Relaxed structures: PbZrO3/SrZr0.75Sn0.25O3 on PbZrO3(001)

Each layer is strained to the substrate's lattice, and an alloy is one ordered cell. In a superlattice, the layers' middles were held while the interfaces relaxed.

Bulk SrZr0.75Sn0.25O3, strained in its (001) plane, started from a⁻a⁻c⁻ tilts (SrZr0.75Sn0.25O3), relaxed in r2SCAN:
{"group": "P-1", "cell": {"a": 5.846, "b": 5.846, "c": 8.133, "alpha": 90.03, "beta": 90.04, "gamma": 90.0}, "sites": [["O", "2i", 0.0172, 0.0733, 0.7497], ["O", "2i", 0.216, 0.716, 0.9626], ["O", "2i", 0.2258, 0.7229, 0.5376], ["O", "2i", 0.2768, 0.2262, 0.4613], ["O", "2i", 0.2844, 0.2161, 0.0381], ["O", "2i", 0.4848, 0.5727, 0.2522], ["Sn", "1h", 0.5, 0.5, 0.5], ["Sr", "2i", 0.0268, 0.4951, 0.2522], ["Sr", "2i", 0.4741, 0.9936, 0.7483], ["Zr", "1a", 0, 0, 0], ["Zr", "1b", 0, 0, 0.5], ["Zr", "1e", 0.5, 0.5, 0]]}

A superlattice of the two layers (72 O, 11 Pb, 3 Sn, 13 Sr and 21 Zr atoms), relaxed in r2SCAN:
120
Lattice="5.846 0 0 0 5.846 0 0.0126 0.0181 49.1447" pbc="T T T"
O 4.155 1.217 0.192
O 4.619 4.134 0.199
Pb 2.985 0.284 2.053
O 2.633 2.762 2.053
Pb 5.782 3.202 2.058
O 0.29 5.674 2.064
O 4.184 1.25 3.882
O 4.581 4.173 3.887
Zr 5.845 0.061 4.148
Zr 2.92 2.985 4.144
O 1.334 1.58 4.443
O 1.585 4.502 4.447
Pb 2.889 0.184 6.188
O 3.338 2.811 6.196
Pb 0.032 3.105 6.189
O 5.427 5.737 6.198
O 1.269 1.652 7.946
O 1.654 4.575 7.946
Zr 2.923 2.923 8.258
Zr 5.846 5.846 8.258
O 4.192 1.271 8.571
O 4.577 4.194 8.571
O 0.41 0.046 10.323
Pb 5.803 2.85 10.323
O 2.513 2.969 10.323
Pb 2.966 5.773 10.323
O 4.192 1.271 12.075
O 4.577 4.194 12.075
Zr 2.923 2.923 12.388
Zr 5.846 5.846 12.388
O 1.269 1.652 12.7
O 1.654 4.575 12.7
Pb 2.88 0.073 14.452
O 3.333 2.877 14.452
Pb 0.043 2.996 14.452
O 5.436 5.8 14.452
O 1.268 1.653 16.195
O 1.644 4.567 16.217
Zr 2.933 2.952 16.511
Zr 5.846 5.83 16.506
O 4.203 1.281 16.812
O 4.579 4.194 16.809
Pb 2.981 0.127 18.599
O 0.376 0.168 18.58
Pb 5.84 2.732 18.565
O 2.512 2.788 18.577
O 4.197 1.274 20.359
O 4.567 4.211 20.373
Zr 2.927 2.968 20.643
Zr 0.015 5.795 20.644
O 1.674 4.592 20.942
O 1.305 1.624 20.971
O 5.439 0.15 22.693
Sr 2.903 0.167 22.695
Pb 0.045 2.754 22.697
O 3.294 2.791 22.698
O 1.279 1.666 24.474
O 1.71 4.635 24.488
Zr 5.851 5.795 24.749
Zr 2.936 2.929 24.765
O 4.211 1.296 25.074
O 4.56 4.227 25.097
O 0.426 0.119 26.778
Sr 5.807 2.744 26.797
O 2.495 3.008 26.809
Sr 2.95 5.702 26.798
O 4.229 1.323 28.516
O 4.529 4.228 28.499
Sn 2.925 2.927 28.817
Zr 5.848 5.844 28.813
O 1.325 1.62 29.13
O 1.624 4.531 29.12
Sr 2.898 0.163 30.827
O 3.352 2.841 30.829
Sr 0.04 3.077 30.83
O 5.421 5.75 30.843
O 1.268 1.669 32.568
O 1.665 4.59 32.573
Zr 2.928 2.93 32.878
Zr 5.851 5.853 32.878
O 4.191 1.27 33.182
O 4.588 4.191 33.188
O 0.435 0.109 34.914
Sr 5.814 2.78 34.925
O 2.504 3.02 34.929
Sr 2.957 5.698 34.929
O 4.233 1.33 36.639
O 4.53 4.237 36.63
Sn 2.93 2.933 36.944
Zr 5.853 5.856 36.944
O 1.627 4.536 37.25
O 1.33 1.628 37.259
Sr 2.902 0.168 38.96
O 3.356 2.845 38.959
Sr 0.045 3.085 38.964
O 5.425 5.757 38.975
O 1.273 1.675 40.697
O 1.668 4.596 40.703
Zr 2.932 2.937 41.006
Zr 5.855 5.86 41.007
O 4.196 1.279 41.313
O 4.59 4.2 41.318
O 0.439 0.119 43.041
Sr 5.819 2.789 43.052
O 2.506 3.03 43.054
Sr 2.961 5.705 43.056
O 4.231 1.336 44.766
O 4.537 4.246 44.756
Zr 0.013 0.024 45.068
Sn 2.931 2.946 45.063
O 1.327 1.645 45.378
O 1.635 4.552 45.367
Sr 2.914 0.198 47.078
O 3.357 2.853 47.072
Sr 0.042 3.116 47.086
O 5.437 5.76 47.101
O 1.328 1.619 48.782
O 1.626 4.545 48.78
Zr 0.029 0.079 49.12
Zr 2.925 3.004 49.106
